Relaxed structures: Fm-3m Al(100) on Pmc21 AlInN2(010) [wurtzite (10-10)]

11 cells of Al(100) on 5 of AlInN2(010), with [01-3] along [10-1]; the film is strained by +1.7% and −0.3% in the plane and −0.7% along its normal. The learned potential PET-MAD placed the film on the substrate, for up to three pairs of terminations. DFT then relaxed up to 6 Å on each side of the interface, with the rest of the substrate held and the rest of the film rigid, and the same atoms of each slab alone.

The interface (Al106In40N80), relaxed in r2SCAN+rVV10:
226
Lattice="3.288 5.3682 0 -13.1522 5.3682 0 0 0 48" pbc="T T F"
N -6.577 3.134 7.414
N -3.289 3.134 7.414
N 0 3.134 7.414
N -9.864 8.502 7.414
N -6.577 8.502 7.414
In -9.866 5.17 7.572
In -6.578 5.17 7.572
In -3.29 5.17 7.572
In -0.002 5.17 7.572
In -9.866 10.538 7.572
Al -4.932 2.661 8.197
Al -1.644 2.661 8.197
Al -11.508 8.029 8.197
Al -8.22 8.029 8.197
Al -4.932 8.029 8.197
N -1.646 0.783 8.436
N -11.51 6.151 8.436
N -8.222 6.151 8.436
N -4.934 6.151 8.436
N -1.646 6.151 8.436
N -8.221 3.475 9.962
N -4.933 3.475 9.962
N -1.645 3.475 9.962
N 1.643 3.475 9.962
N -8.221 8.843 9.962
Al -11.508 5.346 10.177
Al -8.22 5.346 10.177
Al -4.932 5.346 10.177
Al -1.644 5.346 10.177
Al 1.644 5.346 10.177
N -0.001 0.509 10.992
N -9.865 5.878 10.992
N -6.577 5.878 10.992
N -3.289 5.878 10.992
N -0.001 5.878 10.992
In -6.577 2.694 11.056
In -3.289 2.694 11.056
In -0.001 2.694 11.056
In -9.865 8.062 11.056
In -6.577 8.062 11.056
In -9.864 5.364 13.087
In -6.576 5.364 13.087
In -3.288 5.364 13.087
In 0 5.364 13.087
In -9.864 10.732 13.087
N -6.576 3.183 13.166
N -3.288 3.183 13.166
N 0 3.183 13.166
N -9.864 8.551 13.166
N -6.576 8.551 13.166
Al -4.932 2.673 14.03
Al -1.644 2.673 14.03
Al -11.508 8.041 14.03
Al -8.22 8.041 14.03
Al -4.932 8.041 14.03
N -1.644 0.796 14.182
N -11.508 6.164 14.182
N -8.22 6.164 14.182
N -4.932 6.165 14.182
N -1.644 6.165 14.182
N -8.22 3.481 15.726
N -4.932 3.481 15.726
N -1.644 3.481 15.726
N 1.644 3.48 15.726
N -8.22 8.849 15.726
Al -11.508 5.357 15.879
Al -8.22 5.357 15.879
Al -4.932 5.357 15.879
Al -1.644 5.357 15.879
Al 1.644 5.357 15.879
N 0 0.499 16.742
N -9.864 5.867 16.742
N -6.576 5.867 16.742
N -3.288 5.867 16.742
N 0 5.867 16.742
In -3.288 2.68 16.822
In 0 2.68 16.822
In -9.864 8.048 16.822
In -6.576 8.048 16.822
In -3.288 8.048 16.822
In -9.864 5.364 18.849
In -6.576 5.364 18.849
In -3.288 5.364 18.849
In 0 5.364 18.849
In -9.864 10.732 18.849
N -6.576 3.183 18.929
N -3.288 3.183 18.929
N 0 3.183 18.929
N -9.864 8.551 18.929
N -6.576 8.551 18.929
Al -4.932 2.673 19.792
Al -1.644 2.673 19.792
Al -11.508 8.041 19.792
Al -8.22 8.041 19.792
Al -4.932 8.041 19.792
N -1.644 0.796 19.945
N -11.508 6.164 19.945
N -8.22 6.164 19.945
N -4.932 6.165 19.945
N -1.644 6.165 19.945
N -8.22 3.481 21.488
N -4.932 3.481 21.488
N -1.644 3.481 21.488
N 1.644 3.48 21.488
N -8.22 8.849 21.488
Al -11.508 5.357 21.641
Al -8.22 5.357 21.641
Al -4.932 5.357 21.641
Al -1.644 5.357 21.641
Al 1.644 5.357 21.641
N 0 0.499 22.504
N -9.864 5.867 22.504
N -6.576 5.867 22.504
N -3.288 5.867 22.504
N 0 5.867 22.504
In -3.288 2.68 22.584
In 0 2.68 22.584
In -9.864 8.048 22.584
In -6.576 8.048 22.584
In -3.288 8.048 22.584
In -0.003 0.001 24.629
In -9.887 5.369 24.616
In -6.579 5.362 24.598
In -3.287 5.361 24.605
In 0.017 5.366 24.617
N -6.578 3.187 24.667
N -3.273 3.184 24.679
N 0.014 3.184 24.683
N -9.877 8.555 24.687
N -6.588 8.558 24.677
Al -4.929 2.681 25.513
Al -1.625 2.675 25.544
Al -8.232 8.039 25.536
Al -4.937 8.039 25.515
Al 1.641 2.682 25.578
N -8.224 6.164 25.686
N -4.937 6.169 25.691
N -1.643 6.181 25.677
N -1.639 0.798 25.754
N -11.517 6.169 25.755
N -8.211 3.475 27.191
N -4.948 3.519 27.18
N -1.591 3.536 27.196
N -8.249 8.838 27.222
N 1.649 3.503 27.278
Al -11.52 5.341 27.448
Al -8.209 5.347 27.365
Al -4.95 5.385 27.394
Al -1.627 5.407 27.377
Al 1.628 5.393 27.481
In -6.566 2.728 28.339
In -3.269 2.886 28.328
N -9.831 5.776 28.303
N -6.594 5.879 28.294
N -3.287 5.851 28.283
N -0.047 5.983 28.313
N 0.001 0.513 28.402
In -0.001 2.772 28.447
In -9.858 8.043 28.406
In -6.572 8.116 28.366
Al -9.569 5.122 30.079
Al -3.22 5.492 30.143
Al -6.731 5.739 30.17
Al -0.42 6.206 30.159
Al 0.01 0.247 30.276
Al -5.146 3.468 30.71
Al -4.714 7.995 30.743
Al -1.721 2.944 30.765
Al -8.257 8.571 30.763
Al 0.892 4.05 30.862
Al -10.799 7.308 30.952
Al -4.954 5.716 32.417
Al -2.001 0.83 32.493
Al -8.748 6.613 32.549
Al -1.096 4.746 32.623
Al -11.191 5.194 32.56
Al -2.568 7.091 32.573
Al 0.337 2.178 32.686
Al -7.283 4.269 32.651
Al -6.446 8.155 32.733
Al -10.265 9.219 32.699
Al -3.469 3.266 32.757
Al -0.017 0.329 34.637
Al -1.511 2.768 34.643
Al -5.417 3.749 34.614
Al 0.864 4.227 34.578
Al -9.287 4.732 34.595
Al -3.035 5.216 34.595
Al -6.854 6.19 34.596
Al -0.603 6.664 34.591
Al -10.755 7.165 34.559
Al -4.471 7.634 34.595
Al -8.389 8.613 34.64
Al -1.958 0.816 36.6
Al 0.434 2.28 36.6
Al -3.452 3.256 36.6
Al -7.338 4.232 36.6
Al -1.061 4.72 36.6
Al -11.224 5.208 36.6
Al -4.947 5.696 36.6
Al -8.833 6.672 36.6
Al -2.556 7.16 36.6
Al -6.441 8.136 36.6
Al -10.327 9.112 36.6
Al -0.018 0.326 38.602
Al -1.512 2.766 38.602
Al -5.398 3.742 38.602
Al 0.879 4.23 38.602
Al -9.284 4.718 38.602
Al -3.007 5.206 38.602
Al -6.893 6.182 38.602
Al -0.616 6.67 38.602
Al -10.778 7.158 38.602
Al -4.501 7.646 38.602
Al -8.387 8.622 38.602
Al -1.96 0.812 40.62
Al 0.431 2.277 40.62
Al -3.455 3.253 40.62
Al -7.34 4.229 40.62
Al -1.063 4.717 40.62
Al -11.226 5.205 40.62
Al -4.949 5.693 40.62
Al -8.835 6.669 40.62
Al -2.558 7.157 40.62
Al -6.444 8.133 40.62
Al -10.33 9.109 40.62

The strained slab of Fm-3m Al(100) alone (Al66), relaxed in r2SCAN+rVV10:
66
Lattice="3.288 5.3682 0 -13.1522 5.3682 0 0 0 24" pbc="T T F"
Al -0.019 0.323 6.975
Al -1.514 2.763 6.975
Al -5.399 3.739 6.975
Al 0.878 4.227 6.975
Al -9.285 4.715 6.975
Al -3.008 5.203 6.975
Al -6.894 6.179 6.975
Al -0.617 6.667 6.975
Al -10.78 7.155 6.975
Al -4.503 7.643 6.975
Al -8.389 8.619 6.975
Al -1.963 0.812 8.993
Al 0.428 2.276 8.993
Al -3.458 3.252 8.993
Al -7.344 4.228 8.993
Al -1.067 4.716 8.993
Al -11.23 5.204 8.993
Al -4.952 5.692 8.993
Al -8.838 6.668 8.993
Al -2.561 7.156 8.993
Al -6.447 8.132 8.993
Al -10.333 9.108 8.993
Al -0.019 0.324 10.994
Al -1.514 2.764 10.994
Al -5.4 3.74 10.994
Al 0.877 4.228 10.994
Al -9.286 4.716 10.994
Al -3.009 5.204 10.994
Al -6.894 6.18 10.994
Al -0.617 6.668 10.994
Al -10.78 7.156 10.994
Al -4.503 7.644 10.994
Al -8.389 8.62 10.994
Al -1.962 0.813 13.005
Al 0.43 2.277 13.005
Al -3.456 3.253 13.005
Al -7.342 4.229 13.005
Al -1.065 4.717 13.005
Al -11.228 5.205 13.005
Al -4.951 5.693 13.005
Al -8.837 6.669 13.005
Al -2.56 7.157 13.005
Al -6.445 8.133 13.005
Al -10.331 9.109 13.005
Al -0.022 0.323 15.006
Al -1.516 2.763 15.006
Al -5.402 3.739 15.006
Al 0.875 4.227 15.006
Al -9.288 4.715 15.006
Al -3.011 5.203 15.006
Al -6.897 6.179 15.006
Al -0.62 6.667 15.006
Al -10.783 7.155 15.006
Al -4.505 7.643 15.006
Al -8.391 8.619 15.006
Al -1.964 0.809 17.025
Al 0.427 2.273 17.025
Al -3.459 3.249 17.025
Al -7.344 4.226 17.025
Al -1.067 4.714 17.025
Al -11.23 5.202 17.025
Al -4.953 5.69 17.025
Al -8.839 6.666 17.025
Al -2.562 7.154 17.025
Al -6.448 8.13 17.025
Al -10.334 9.106 17.025
